Relaxed structures from a DFT study of the etch step *Cu + *Br → CuBr(g) (the Cu is an adatom, and takes Br from the terrace) on Cu(100) with 1.0 Br per nm² on its terrace

They can include metastable forms and reference structures, such as a clean host or a free molecule. Learned potentials proposed many of the starting structures, and made any amorphous part.

A slab (1 Br and 65 Cu atoms), relaxed in r2SCAN+rVV10 with the first 32 atoms held:
66
Lattice="10.07 0 0 0 10.07 0 0 0 20" pbc="T T F"
Cu 1.259 1.259 6
Cu 3.776 1.259 6
Cu 6.294 1.259 6
Cu 8.811 1.259 6
Cu 1.259 3.776 6
Cu 3.776 3.776 6
Cu 6.294 3.776 6
Cu 8.811 3.776 6
Cu 1.259 6.294 6
Cu 3.776 6.294 6
Cu 6.294 6.294 6
Cu 8.811 6.294 6
Cu 1.259 8.811 6
Cu 3.776 8.811 6
Cu 6.294 8.811 6
Cu 8.811 8.811 6
Cu 0 0 7.78
Cu 2.518 0 7.78
Cu 5.035 0 7.78
Cu 7.552 0 7.78
Cu 0 2.518 7.78
Cu 2.518 2.518 7.78
Cu 5.035 2.518 7.78
Cu 7.552 2.518 7.78
Cu 0 5.035 7.78
Cu 2.518 5.035 7.78
Cu 5.035 5.035 7.78
Cu 7.552 5.035 7.78
Cu 0 7.552 7.78
Cu 2.518 7.552 7.78
Cu 5.035 7.552 7.78
Cu 7.552 7.552 7.78
Cu 3.761 1.241 9.587
Cu 8.822 1.25 9.589
Cu 1.255 1.25 9.58
Cu 6.29 1.259 9.561
Cu 1.271 3.788 9.566
Cu 3.785 3.777 9.561
Cu 6.295 3.777 9.582
Cu 8.81 3.779 9.562
Cu 1.265 6.31 9.584
Cu 3.767 6.302 9.58
Cu 6.293 6.286 9.56
Cu 8.828 6.311 9.588
Cu 1.261 8.809 9.575
Cu 3.758 8.803 9.585
Cu 6.281 8.8 9.566
Cu 8.82 8.814 9.581
Cu 0.005 2.549 11.296
Cu 2.517 2.533 11.302
Cu 5.03 2.496 11.308
Cu 7.555 2.516 11.305
Cu 0.008 5.028 11.301
Cu 2.513 5.005 11.34
Cu 5.073 4.999 11.329
Cu 7.575 5.04 11.307
Cu 5.061 7.557 11.34
Cu 7.536 7.553 11.302
Cu 5.042 10.062 11.304
Cu 7.523 10.066 11.296
Cu 2.54 0.038 11.368
Cu 10.025 0.048 11.363
Cu 2.526 7.539 11.39
Cu 10.03 7.53 11.366
Cu 3.841 6.226 12.913
Br 1.179 8.884 13.201

A slab (64 Cu atoms), relaxed in r2SCAN+rVV10 with the first 32 atoms held:
64
Lattice="10.07 0 0 0 10.07 0 0 0 20" pbc="T T F"
Cu 1.259 1.259 6
Cu 3.776 1.259 6
Cu 6.294 1.259 6
Cu 8.811 1.259 6
Cu 1.259 3.776 6
Cu 3.776 3.776 6
Cu 6.294 3.776 6
Cu 8.811 3.776 6
Cu 1.259 6.294 6
Cu 3.776 6.294 6
Cu 6.294 6.294 6
Cu 8.811 6.294 6
Cu 1.259 8.811 6
Cu 3.776 8.811 6
Cu 6.294 8.811 6
Cu 8.811 8.811 6
Cu 0 0 7.78
Cu 2.518 0 7.78
Cu 5.035 0 7.78
Cu 7.552 0 7.78
Cu 0 2.518 7.78
Cu 2.518 2.518 7.78
Cu 5.035 2.518 7.78
Cu 7.552 2.518 7.78
Cu 0 5.035 7.78
Cu 2.518 5.035 7.78
Cu 5.035 5.035 7.78
Cu 7.552 5.035 7.78
Cu 0 7.552 7.78
Cu 2.518 7.552 7.78
Cu 5.035 7.552 7.78
Cu 7.552 7.552 7.78
Cu 1.259 1.259 9.577
Cu 3.777 1.259 9.577
Cu 6.294 1.259 9.578
Cu 8.811 1.259 9.578
Cu 1.259 3.777 9.577
Cu 3.776 3.776 9.578
Cu 6.294 3.776 9.578
Cu 8.811 3.776 9.578
Cu 1.259 6.294 9.578
Cu 3.776 6.294 9.578
Cu 6.294 6.294 9.577
Cu 8.811 6.294 9.578
Cu 1.259 8.811 9.578
Cu 3.776 8.811 9.578
Cu 6.294 8.811 9.577
Cu 8.811 8.811 9.578
Cu 0 0 11.313
Cu 2.518 0.002 11.313
Cu 5.035 -0.001 11.313
Cu 7.553 0 11.314
Cu 0.001 2.517 11.314
Cu 2.517 2.518 11.313
Cu 5.034 2.517 11.313
Cu 7.553 2.518 11.314
Cu 0 5.034 11.314
Cu 2.517 5.035 11.314
Cu 5.035 5.034 11.314
Cu 7.552 5.036 11.313
Cu -0.001 7.552 11.314
Cu 2.518 7.554 11.314
Cu 5.036 7.552 11.314
Cu 7.552 7.553 11.313

A molecule (1 Br and 1 Cu atoms), relaxed in r2SCAN+rVV10:
2
pbc="F F F"
Cu 0.766 -0.626 -0.422
Br -0.766 0.626 0.422

A slab (1 Br and 65 Cu atoms), relaxed in r2SCAN+rVV10 with the first 32 atoms held:
66
Lattice="10.07 0 0 0 10.07 0 0 0 20" pbc="T T F"
Cu 1.259 1.259 6
Cu 3.776 1.259 6
Cu 6.294 1.259 6
Cu 8.811 1.259 6
Cu 1.259 3.776 6
Cu 3.776 3.776 6
Cu 6.294 3.776 6
Cu 8.811 3.776 6
Cu 1.259 6.294 6
Cu 3.776 6.294 6
Cu 6.294 6.294 6
Cu 8.811 6.294 6
Cu 1.259 8.811 6
Cu 3.776 8.811 6
Cu 6.294 8.811 6
Cu 8.811 8.811 6
Cu 0 0 7.78
Cu 2.518 0 7.78
Cu 5.035 0 7.78
Cu 7.552 0 7.78
Cu 0 2.518 7.78
Cu 2.518 2.518 7.78
Cu 5.035 2.518 7.78
Cu 7.552 2.518 7.78
Cu 0 5.035 7.78
Cu 2.518 5.035 7.78
Cu 5.035 5.035 7.78
Cu 7.552 5.035 7.78
Cu 0 7.552 7.78
Cu 2.518 7.552 7.78
Cu 5.035 7.552 7.78
Cu 7.552 7.552 7.78
Cu 1.273 1.248 9.591
Cu 3.778 1.249 9.591
Cu 6.278 1.247 9.59
Cu 8.814 1.266 9.568
Cu 1.266 3.779 9.579
Cu 3.777 3.778 9.565
Cu 6.291 3.781 9.578
Cu 8.81 3.774 9.582
Cu 1.26 6.288 9.571
Cu 3.779 6.301 9.576
Cu 6.291 6.29 9.571
Cu 8.813 6.287 9.565
Cu 1.27 8.816 9.576
Cu 3.777 8.818 9.574
Cu 6.285 8.817 9.577
Cu 8.814 8.813 9.559
Cu 0.004 2.516 11.311
Cu 2.522 2.529 11.311
Cu 5.033 2.528 11.31
Cu 7.548 2.515 11.31
Cu 0 5.036 11.313
Cu 7.552 5.038 11.312
Cu 2.448 7.547 11.312
Cu 5.106 7.547 11.312
Cu 7.578 7.553 11.298
Cu 10.048 7.551 11.3
Cu 7.568 10.067 11.301
Cu 10.056 10.066 11.302
Cu 2.49 0.021 11.381
Cu 5.064 0.022 11.384
Cu 2.515 5.016 11.355
Cu 5.039 5.015 11.357
Cu 3.776 6.369 12.894
Br 3.776 9.027 13.366

A slab (1 Br and 65 Cu atoms), relaxed in r2SCAN+rVV10 with the first 32 atoms held:
66
Lattice="10.07 0 0 0 10.07 0 0 0 20" pbc="T T F"
Cu 1.259 1.259 6
Cu 3.776 1.259 6
Cu 6.294 1.259 6
Cu 8.811 1.259 6
Cu 1.259 3.776 6
Cu 3.776 3.776 6
Cu 6.294 3.776 6
Cu 8.811 3.776 6
Cu 1.259 6.294 6
Cu 3.776 6.294 6
Cu 6.294 6.294 6
Cu 8.811 6.294 6
Cu 1.259 8.811 6
Cu 3.776 8.811 6
Cu 6.294 8.811 6
Cu 8.811 8.811 6
Cu 0 0 7.78
Cu 2.518 0 7.78
Cu 5.035 0 7.78
Cu 7.552 0 7.78
Cu 0 2.518 7.78
Cu 2.518 2.518 7.78
Cu 5.035 2.518 7.78
Cu 7.552 2.518 7.78
Cu 0 5.035 7.78
Cu 2.518 5.035 7.78
Cu 5.035 5.035 7.78
Cu 7.552 5.035 7.78
Cu 0 7.552 7.78
Cu 2.518 7.552 7.78
Cu 5.035 7.552 7.78
Cu 7.552 7.552 7.78
Cu 1.26 1.258 9.579
Cu 3.784 1.267 9.587
Cu 6.289 1.258 9.569
Cu 8.801 1.26 9.579
Cu 1.263 3.769 9.566
Cu 3.777 3.765 9.564
Cu 6.302 3.782 9.582
Cu 8.807 3.776 9.577
Cu 1.259 6.298 9.563
Cu 3.779 6.298 9.566
Cu 6.302 6.298 9.579
Cu 8.808 6.299 9.578
Cu 1.255 8.817 9.572
Cu 3.775 8.821 9.571
Cu 6.303 8.799 9.595
Cu 8.794 8.795 9.598
Cu 2.518 0.001 11.311
Cu 5.038 0.001 11.315
Cu 10.064 0.001 11.311
Cu 2.514 2.523 11.316
Cu 10.065 2.517 11.306
Cu 0.05 5.029 11.293
Cu 2.514 5.039 11.305
Cu 4.972 5.046 11.289
Cu 7.633 5.033 11.327
Cu 0.016 7.555 11.303
Cu 2.512 7.55 11.304
Cu 5.001 7.57 11.309
Cu 7.549 10.068 11.322
Cu 5.034 2.511 11.367
Cu 7.547 2.485 11.352
Cu 7.542 7.566 11.413
Cu 6.276 3.88 12.904
Br 7.171 6.089 13.593

A slab (1 Br and 65 Cu atoms), relaxed in r2SCAN+rVV10 with the first 32 atoms held:
66
Lattice="10.07 0 0 0 10.07 0 0 0 20" pbc="T T F"
Cu 1.259 1.259 6
Cu 3.776 1.259 6
Cu 6.294 1.259 6
Cu 8.811 1.259 6
Cu 1.259 3.776 6
Cu 3.776 3.776 6
Cu 6.294 3.776 6
Cu 8.811 3.776 6
Cu 1.259 6.294 6
Cu 3.776 6.294 6
Cu 6.294 6.294 6
Cu 8.811 6.294 6
Cu 1.259 8.811 6
Cu 3.776 8.811 6
Cu 6.294 8.811 6
Cu 8.811 8.811 6
Cu 0 0 7.78
Cu 2.518 0 7.78
Cu 5.035 0 7.78
Cu 7.552 0 7.78
Cu 0 2.518 7.78
Cu 2.518 2.518 7.78
Cu 5.035 2.518 7.78
Cu 7.552 2.518 7.78
Cu 0 5.035 7.78
Cu 2.518 5.035 7.78
Cu 5.035 5.035 7.78
Cu 7.552 5.035 7.78
Cu 0 7.552 7.78
Cu 2.518 7.552 7.78
Cu 5.035 7.552 7.78
Cu 7.552 7.552 7.78
Cu 1.263 1.257 9.572
Cu 3.776 1.259 9.578
Cu 6.285 1.258 9.565
Cu 8.807 1.265 9.572
Cu 1.254 3.778 9.578
Cu 3.775 3.768 9.565
Cu 6.305 3.788 9.593
Cu 8.803 3.788 9.588
Cu 1.257 6.293 9.576
Cu 3.783 6.288 9.574
Cu 6.305 6.283 9.589
Cu 8.808 6.29 9.584
Cu 1.262 8.814 9.574
Cu 3.774 8.814 9.574
Cu 6.292 8.809 9.574
Cu 8.813 8.811 9.571
Cu 2.519 0.001 11.313
Cu 7.553 -0.001 11.311
Cu 10.066 0.002 11.307
Cu 0.002 2.508 11.301
Cu 2.507 2.521 11.315
Cu 5.009 2.495 11.342
Cu 7.551 2.471 11.315
Cu 0.036 5.036 11.332
Cu 2.517 5.034 11.314
Cu 4.993 5.031 11.325
Cu 2.519 7.548 11.309
Cu 0.008 7.563 11.301
Cu 5.03 7.551 11.302
Cu 7.552 7.594 11.317
Cu 5.039 10.06 11.315
Cu 7.597 5.089 11.394
Cu 6.275 3.74 12.915
Br 7.904 5.134 13.867
